Relaxed crystal structures

IrSbTe (P213), relaxed in optB86b-vdW:
{"group": "P2_13", "cell": {"a": 6.455}, "sites": [["Ir", "4a", 0.0019, 0.0019, 0.0019], ["Sb", "4a", 0.6276, 0.6276, 0.6276], ["Te", "4a", 0.3742, 0.3742, 0.3742]]}

RhSbTe (P213), relaxed in optB86b-vdW:
{"group": "P2_13", "cell": {"a": 6.446}, "sites": [["Rh", "4a", 0.0016, 0.0016, 0.0016], ["Sb", "4a", 0.6278, 0.6278, 0.6278], ["Te", "4a", 0.3731, 0.3731, 0.3731]]}

ScSbSi2Te6 (R3), relaxed in optB86b-vdW:
{"group": "R3", "cell": {"a": 7.148, "c": 21.186}, "sites": [["Sb", "3a", 0, 0, 0.3335], ["Sc", "3a", 0, 0, 0.6665], ["Si", "3a", 0, 0, 0.0548], ["Si", "3a", 0, 0, -0.0539], ["Te", "9b", -0.0192, 0.33, 0.0899], ["Te", "9b", 0.3483, 0.3302, -0.0897]]}

RuSbTe (P21/c), relaxed in optB86b-vdW:
{"group": "P2_1/c", "cell": {"a": 6.66, "b": 6.572, "c": 6.718, "beta": 114.43}, "sites": [["Ru", "4e", 0.2772, -0.0006, 0.2948], ["Sb", "4e", 0.1403, 0.6415, 0.3824], ["Te", "4e", 0.3463, 0.3646, 0.1814]]}

NaSbTe2 (R-3m), relaxed in optB86b-vdW:
{"group": "R-3m", "cell": {"a": 4.393, "c": 22.573}, "sites": [["Na", "3a", 0, 0, 0], ["Sb", "3b", 0, 0, 0.5], ["Te", "6c", 0, 0, 0.2451]]}

Mg5Sb2Te2 (R-3m), relaxed in optB86b-vdW:
{"group": "R-3m", "cell": {"a": 4.419, "c": 41.996}, "sites": [["Mg", "3a", 0, 0, 0], ["Mg", "6c", 0, 0, 0.4129], ["Mg", "6c", 0, 0, 0.1889], ["Sb", "6c", 0, 0, 0.1185], ["Te", "6c", 0, 0, 0.2938]]}

Mg5Sb2Te2 (P-3m1), relaxed in rev-vdW-DF2:
{"group": "P-3m1", "cell": {"a": 4.424, "c": 14.033}, "sites": [["Mg", "1a", 0, 0, 0], ["Mg", "2c", 0, 0, 0.2392], ["Mg", "2d", "1/3", "2/3", 0.4333], ["Sb", "2d", "1/3", "2/3", 0.6448], ["Te", "2d", "1/3", "2/3", 0.1184]]}

CaMg4Sb2Te2 (R-3m), relaxed in rev-vdW-DF2:
{"group": "R-3m", "cell": {"a": 4.478, "c": 42.828}, "sites": [["Ca", "3a", 0, 0, 0], ["Mg", "6c", 0, 0, 0.4146], ["Mg", "6c", 0, 0, 0.1887], ["Sb", "6c", 0, 0, 0.1197], ["Te", "6c", 0, 0, 0.29]]}

CaMg4Sb2Te2 (R-3m), relaxed in optB86b-vdW:
{"group": "R-3m", "cell": {"a": 4.472, "c": 42.781}, "sites": [["Ca", "3a", 0, 0, 0], ["Mg", "6c", 0, 0, 0.4146], ["Mg", "6c", 0, 0, 0.1886], ["Sb", "6c", 0, 0, 0.1196], ["Te", "6c", 0, 0, 0.2899]]}

BaMg4Sb2Te2 (R-3m), relaxed in rev-vdW-DF2:
{"group": "R-3m", "cell": {"a": 4.567, "c": 44.327}, "sites": [["Ba", "3a", 0, 0, 0], ["Mg", "6c", 0, 0, 0.4181], ["Mg", "6c", 0, 0, 0.1882], ["Sb", "6c", 0, 0, 0.1218], ["Te", "6c", 0, 0, 0.2837]]}

CaMg4Sb2Te2 (P-3m1), relaxed in optB86b-vdW:
{"group": "P-3m1", "cell": {"a": 4.457, "c": 14.396}, "sites": [["Ca", "1a", 0, 0, 0], ["Mg", "2c", 0, 0, 0.2477], ["Mg", "2d", "1/3", "2/3", 0.4347], ["Sb", "2d", "1/3", "2/3", 0.6398], ["Te", "2d", "1/3", "2/3", 0.1319]]}

SrMg4Sb2Te2 (R-3m), relaxed in optB86b-vdW:
{"group": "R-3m", "cell": {"a": 4.517, "c": 43.481}, "sites": [["Sr", "3a", 0, 0, 0], ["Mg", "6c", 0, 0, 0.4164], ["Mg", "6c", 0, 0, 0.1885], ["Sb", "6c", 0, 0, 0.1207], ["Te", "6c", 0, 0, 0.2868]]}

SrMg4Sb2Te2 (R-3m), relaxed in r2SCAN+rVV10:
{"group": "R-3m", "cell": {"a": 4.506, "c": 43.492}, "sites": [["Sr", "3a", 0, 0, 0], ["Mg", "6c", 0, 0, 0.4167], ["Mg", "6c", 0, 0, 0.1886], ["Sb", "6c", 0, 0, 0.1213], ["Te", "6c", 0, 0, 0.2865]]}

SrMg4Sb2Te2 (P-3m1), relaxed in optB86b-vdW:
{"group": "P-3m1", "cell": {"a": 4.495, "c": 14.683}, "sites": [["Sr", "1a", 0, 0, 0], ["Mg", "2c", 0, 0, 0.2536], ["Mg", "2d", "1/3", "2/3", 0.4357], ["Sb", "2d", "1/3", "2/3", 0.6363], ["Te", "2d", "1/3", "2/3", 0.1417]]}
